Relaxed point defects in ZnIn2O4 (Fd-3m)

Each is one defect in a periodic cell, named by the atoms that it adds and removes. Nearby atoms may have rearranged, and its site needn't be the most stable one. Unless it was free, the lattice is the bulk crystal's, which may come from another functional.

Cd in place of one In atom (CdIn23O48Zn12, charge -1), relaxed in r2SCAN:
84
Lattice="-8.9254 -4.4627 4.4627 -4.4627 4.4627 8.9254 -4.4627 8.9254 -4.4627" pbc="T T T"
In -4.472 6.674 -2.254
O -6.657 6.746 -2.18
In -6.687 8.922 -2.236
O -11.099 4.412 -0.056
O -4.516 6.752 -0.056
O -6.631 8.872 -0.063
In -2.232 2.235 -0.004
In -8.931 4.46 0.007
In -6.693 6.694 -0.002
O -4.412 2.172 0.062
O -6.752 4.514 0.06
O -8.869 6.631 0.054
Zn -7.829 1.117 1.111
Zn -12.262 5.57 1.122
Zn -7.811 10.03 1.108
O -4.411 0.051 2.188
O -11.205 2.183 2.179
In -4.46 2.23 2.231
O -2.278 2.182 2.18
O -8.868 4.509 2.175
In -6.695 4.463 2.233
O -6.727 6.638 2.177
In -11.135 8.931 2.248
O -8.988 8.858 2.169
O -8.972 -0.055 2.292
O -6.643 2.279 2.28
O -13.44 4.412 2.285
O -4.51 4.41 2.274
O -11.105 6.741 2.281
In -8.913 6.708 2.251
Zn -10.046 3.351 3.339
Zn -5.569 7.819 3.348
Zn -5.573 -1.12 3.369
O -8.974 -2.187 4.41
O -11.093 -0.056 4.413
O -4.509 2.288 4.399
O -6.626 4.399 4.407
O -8.984 6.629 4.401
O -11.215 8.858 4.396
In -8.922 -0.002 4.462
O -6.753 0.052 4.511
O -8.872 2.183 4.513
In -6.69 2.224 4.462
In -13.378 4.46 4.453
O -11.21 4.51 4.516
In -4.452 4.461 4.453
O -13.332 6.631 4.517
In -11.135 6.71 4.472
Cd -8.922 8.921 4.463
O -6.63 8.989 4.528
O -8.863 11.216 4.522
Zn -12.274 1.118 5.556
Zn -7.81 5.563 5.576
Zn -12.277 10.029 5.575
O -8.873 0.052 6.632
O -6.746 2.193 6.637
O -13.324 4.513 6.632
O -4.407 4.524 6.627
In -8.92 2.224 6.695
O -11.104 2.278 6.741
In -11.151 4.463 6.688
O -11.208 6.638 6.657
O -15.564 6.748 6.729
In -13.386 6.691 6.693
O -6.637 6.731 6.747
In -15.62 8.923 6.697
In -6.708 8.919 6.676
O -8.977 4.399 6.759
O -13.448 8.87 6.753
O -8.857 8.988 6.755
Zn -10.017 -1.12 7.812
Zn -5.571 3.359 7.811
Zn -10.037 7.818 7.817
In -11.154 2.23 8.923
O -8.985 2.289 8.875
O -11.111 4.41 8.875
In -8.931 4.462 8.934
In -15.639 6.676 8.914
O -13.44 6.753 8.869
O -11.198 0.051 8.974
O -13.323 2.171 8.974
O -6.757 4.524 8.978
O -11.204 2.182 11.106
In -13.386 2.236 11.154

Cd in place of one In atom (CdIn23O48Zn12, charge +1, atomic moments summing to 1.8 μB), loosely relaxed in r2SCAN:
84
Lattice="-8.9254 -4.4627 4.4627 -4.4627 4.4627 8.9254 -4.4627 8.9254 -4.4627" pbc="T T T"
O -6.636 6.747 -2.178
In -4.466 6.701 -2.223
O -4.51 6.736 -0.054
O -6.632 8.874 -0.053
O -4.408 2.176 0.049
In -2.225 2.23 0.002
O -11.109 4.41 -0.048
In -8.927 4.462 0.005
In -6.693 6.693 -0.001
O -6.751 4.511 0.051
O -8.875 6.649 0.053
Zn -7.8 1.109 1.119
Zn -12.266 5.595 1.119
Zn -7.784 10.064 1.096
In -11.145 -0.01 2.238
In -2.229 0.003 2.23
O -4.405 0.051 2.176
O -11.221 2.163 2.165
In -4.46 2.23 2.23
O -2.281 2.178 2.178
O -8.876 4.512 2.186
In -6.69 4.457 2.23
O -6.747 6.638 2.176
In -8.918 6.683 2.222
O -8.962 8.881 2.25
O -8.976 -0.054 2.276
O -6.639 2.282 2.282
O -13.432 4.409 2.275
O -4.514 4.408 2.284
O -11.088 6.76 2.297
Zn -5.58 -1.111 3.338
Zn -10.044 3.328 3.344
Zn -5.556 7.784 3.323
O -8.971 -2.176 4.412
O -11.108 -0.054 4.407
O -4.512 2.282 4.411
O -6.638 4.408 4.41
O -8.966 6.712 4.419
O -11.134 8.882 4.422
In -8.923 -0.002 4.461
O -6.738 0.05 4.514
O -8.875 2.173 4.511
In -6.695 2.229 4.456
In -13.382 4.46 4.457
O -11.2 4.514 4.51
In -4.458 4.46 4.46
O -13.333 6.648 4.512
In -11.163 6.686 4.467
Cd -8.923 8.924 4.462
O -6.711 8.967 4.5
O -8.882 11.136 4.505
Zn -12.265 1.108 5.584
Zn -7.784 5.558 5.6
Zn -12.289 10.063 5.601
O -8.869 0.051 6.646
O -6.745 2.177 6.639
O -13.333 4.511 6.633
O -4.409 4.513 6.639
O -11.209 6.638 6.637
In -6.7 0.007 6.683
In -8.928 2.23 6.689
O -11.103 2.281 6.745
O -8.973 4.409 6.746
In -11.153 4.456 6.695
O -15.563 6.747 6.75
In -13.386 6.693 6.695
O -6.639 6.746 6.745
O -8.884 8.967 6.673
O -13.438 8.874 6.754
Zn -10.045 -1.111 7.804
Zn -5.6 3.364 7.785
Zn -10.061 7.783 7.829
In -11.154 2.23 8.923
O -8.972 2.282 8.872
O -11.101 4.408 8.871
In -8.925 4.46 8.926
In -15.61 6.702 8.92
O -13.439 6.737 8.876
O -11.207 0.051 8.978
O -13.336 2.176 8.976
O -6.745 4.514 8.975
O -11.206 2.178 11.102
In -11.154 0.003 11.154
In -13.381 2.23 11.158

Cd in place of one In atom (CdIn23O48Zn12, atomic moments summing to 0.9 μB), relaxed in r2SCAN:
84
Lattice="-8.9254 -4.4627 4.4627 -4.4627 4.4627 8.9254 -4.4627 8.9254 -4.4627" pbc="T T T"
O -6.639 6.743 -2.181
In -4.462 6.68 -2.232
In -6.686 8.921 -2.236
O -11.1 4.4 -0.05
O -4.505 6.743 -0.053
O -6.626 8.87 -0.061
In -2.22 2.231 -0.001
In -8.922 4.459 0.004
O -8.865 6.638 0.049
In -6.685 6.692 -0.002
O -4.402 2.172 0.054
O -6.743 4.512 0.056
Zn -7.805 1.11 1.116
Zn -12.257 5.579 1.121
Zn -7.787 10.045 1.101
O -4.404 0.049 2.18
O -11.208 2.173 2.173
In -4.452 2.228 2.229
O -2.272 2.176 2.177
O -8.867 4.516 2.183
In -6.685 4.462 2.231
O -6.732 6.64 2.177
In -8.91 6.7 2.228
In -11.147 8.93 2.24
O -8.97 8.871 2.21
O -8.964 -0.056 2.286
O -6.633 2.282 2.28
O -13.43 4.401 2.276
O -4.505 4.407 2.279
O -11.089 6.747 2.287
Zn -10.039 3.339 3.342
Zn -5.553 7.802 3.34
Zn -5.573 -1.117 3.352
O -8.964 -2.185 4.412
O -11.095 -0.056 4.404
O -4.504 2.283 4.405
O -6.627 4.404 4.409
O -8.966 6.685 4.411
O -11.179 8.868 4.403
In -8.917 -0.003 4.46
O -6.74 0.05 4.515
O -8.867 2.178 4.51
In -6.686 2.225 4.457
In -13.372 4.46 4.454
O -11.195 4.52 4.51
In -4.448 4.459 4.457
O -13.333 6.636 4.513
In -11.153 6.708 4.468
Cd -8.915 8.924 4.459
O -6.653 8.976 4.516
O -8.87 11.162 4.509
Zn -12.261 1.109 5.572
Zn -7.787 5.561 5.59
Zn -12.277 10.04 5.581
O -8.869 0.052 6.634
O -6.743 2.185 6.635
O -13.32 4.512 6.63
O -4.402 4.515 6.636
O -11.201 6.639 6.646
In -8.921 2.227 6.69
O -11.098 2.281 6.741
O -8.969 4.406 6.748
In -11.147 4.459 6.689
O -15.558 6.745 6.741
In -13.38 6.69 6.693
O -6.629 6.734 6.747
In -15.611 8.923 6.694
In -6.686 8.914 6.68
O -8.863 8.973 6.708
O -13.437 8.87 6.753
Zn -10.026 -1.115 7.807
Zn -5.588 3.359 7.791
Zn -10.041 7.798 7.821
In -11.147 2.228 8.922
O -8.974 2.286 8.87
O -11.099 4.408 8.87
In -8.922 4.46 8.928
In -15.608 6.675 8.918
O -13.426 6.746 8.874
O -11.196 0.049 8.976
O -13.32 2.17 8.977
O -6.744 4.515 8.974
O -11.198 2.177 11.105
In -13.376 2.232 11.157
